Relaxed surfaces of Ga2GeZnAs4 (I-4)

Miller indices refer to the conventional cell with roughly a = 5.7 Å, c = 11.3 Å. A slab's termination, or an adsorbate's site, needn't be the most stable one. Unless it was free, the lattice is the bulk crystal's, which may come from another functional.

A (102) slab (24 As, 12 Ga, 6 Ge and 6 Zn atoms), relaxed in r2SCAN with the first 16 atoms held:
48
Lattice="5.659 0 0 0 16.0017 0 0 0 23.9808" pbc="T T F"
As 1.411 0.018 10.99
Zn 2.83 1.995 10.987
As 1.429 3.984 10.97
Ge 2.83 5.995 10.987
As 1.419 7.999 11.01
Ga 2.83 9.995 10.987
As 1.401 11.979 10.976
Ga 2.83 13.996 10.987
As 4.23 1.977 12.976
Ga 0 3.994 12.987
As 4.24 6.017 12.99
Zn 0 7.994 12.987
As 4.259 9.983 12.971
Ge 0 11.994 12.987
As 4.248 13.998 13.01
Ga 0 15.995 12.987
As 1.255 3.993 6.724
As 1.362 11.965 6.718
As 1.211 8.078 6.768
As 1.208 15.996 6.846
Ga 2.452 2.047 7.445
Zn 2.392 6.02 7.369
Ga 2.461 13.995 7.442
Ge 2.437 9.983 7.462
Ga 0.096 4.023 8.875
Ga 0.014 7.963 8.947
Zn 0.079 11.99 8.887
Ge 5.648 0.008 8.975
As 4.292 2.029 9.028
As 4.231 5.972 8.953
As 4.282 10.023 9.003
As 4.296 13.967 8.987
As 1.471 7.971 14.948
Ge 2.844 1.995 15.031
As 1.411 3.983 15.028
Ga 2.873 5.941 15.041
Ga 2.821 10.027 14.996
As 1.443 12.058 14.981
As 1.465 15.964 14.965
Zn 2.961 14.013 15.135
Ge 5.307 7.988 16.471
Zn 5.246 3.943 16.6
Ga 5.264 12.033 16.553
Ga 5.253 15.975 16.55
As 4.106 9.96 17.15
As 3.977 1.955 17.178
As 4.142 6.051 17.169
As 4.14 13.981 17.322

A (100) slab (16 As, 8 Ga, 4 Ge and 4 Zn atoms), relaxed in r2SCAN:
32
Lattice="5.659 0 0 0 11.3117 0 0 0 25.2866" pbc="T T F"
As 4.649 2.114 6.944
As 0.699 3.964 6.985
Ga 2.707 3.036 8.315
Ge 5.317 5.733 8.497
Ga 5.354 0.572 8.671
Zn 3.583 7.572 8.691
As 4.27 9.862 9.647
As 1.432 6.975 9.739
As 1.575 1.446 9.852
As 4.1 4.226 9.958
Ga 0.097 8.496 11.141
Zn 5.613 2.78 11.188
Ge 2.879 11.224 11.216
Ga 2.741 5.645 11.341
As 4.219 1.417 12.65
As 4.27 7.073 12.637
As 1.501 9.818 12.616
As 1.328 4.162 12.671
Ga 0.088 11.301 13.946
Ga 2.733 2.84 14.146
Ge 5.609 5.568 14.07
Zn 2.876 8.436 14.099
As 4.388 9.881 15.328
As 1.254 7.102 15.435
As 1.397 1.319 15.548
As 4.218 4.206 15.64
Zn 4.906 1.916 16.595
Ga 3.135 6.228 16.616
Ge 3.171 0.077 16.789
Ga 0.122 8.692 16.972
As 3.839 7.769 18.343
As 2.131 9.62 18.302

A (110) slab (12 As, 6 Ga, 3 Ge and 3 Zn atoms), relaxed in r2SCAN with the first 8 atoms held:
24
Lattice="6.9283 0 0 -2.3059 6.5333 0 0 0 23.964" pbc="T T F"
Ga 0 0 10.979
As -0.007 2.471 10.972
Ge 2.311 3.267 10.979
As 2.29 5.717 10.986
Zn 3.464 0 12.98
As 3.477 2.433 12.967
Ga -1.153 3.267 12.98
As -1.132 5.712 12.992
As -0.109 2.48 6.646
As 2.227 5.825 6.772
Ge 6.675 0.23 7.406
Ga 1.985 3.453 7.431
Zn -1.079 3.189 8.884
Ga 1.171 6.523 8.948
As 3.515 2.439 8.995
As -1.125 5.652 8.95
As 0.001 2.451 14.972
As 2.319 5.702 14.965
Ge -2.304 6.531 15.022
Ga 2.355 3.226 15.085
Ga 3.154 0.291 16.529
Zn 5.406 3.455 16.55
As -1.286 5.818 17.079
As 3.293 2.557 17.227

A (121) slab (20 As, 10 Ga, 5 Ge and 5 Zn atoms), relaxed in r2SCAN with the first 14 atoms held:
40
Lattice="6.9283 0 0 0.0052 10.5854 0 0 0 25.9746" pbc="T T F"
Zn 1.158 8.317 10.978
As 2.318 2.252 11.302
Ge 6.928 1.513 11.595
As 1.146 6.07 11.909
Ga 5.775 5.293 12.213
As 0.027 9.827 12.515
Ga 4.622 9.074 12.83
As 5.754 3.025 13.125
Zn 3.464 2.269 13.448
As 4.629 6.789 13.771
Ge 2.311 6.05 14.065
As 3.452 0.021 14.379
Ga 1.158 9.83 14.683
As 2.333 3.778 14.985
As 3.241 8.264 7.1
As 2.551 0.085 7.416
Ga 1.409 6.822 7.832
As 1.44 4.446 7.928
Ga 0.373 10.525 8.405
Zn 6.211 4.01 8.816
As 6.736 8.257 8.865
Ge 4.419 7.645 9.203
As 5.794 1.608 9.392
Ga 3.442 0.708 9.676
As 4.57 5.316 10.015
Ga 2.226 4.519 10.278
As 3.417 9.138 10.78
Ga 6.917 3.016 15.273
As 1.087 7.557 15.572
Zn 5.66 6.939 16.022
As 6.831 0.705 16.21
Ge 4.49 10.545 16.605
As 5.791 4.627 16.805
Ga 3.555 3.662 17.208
Ga 2.677 7.27 17.4
As 4.735 8.415 17.766
Zn 1.333 1.464 17.964
As 3.666 1.477 18.321
Ge 0.594 3.877 18.332
As 2.448 5.293 18.805
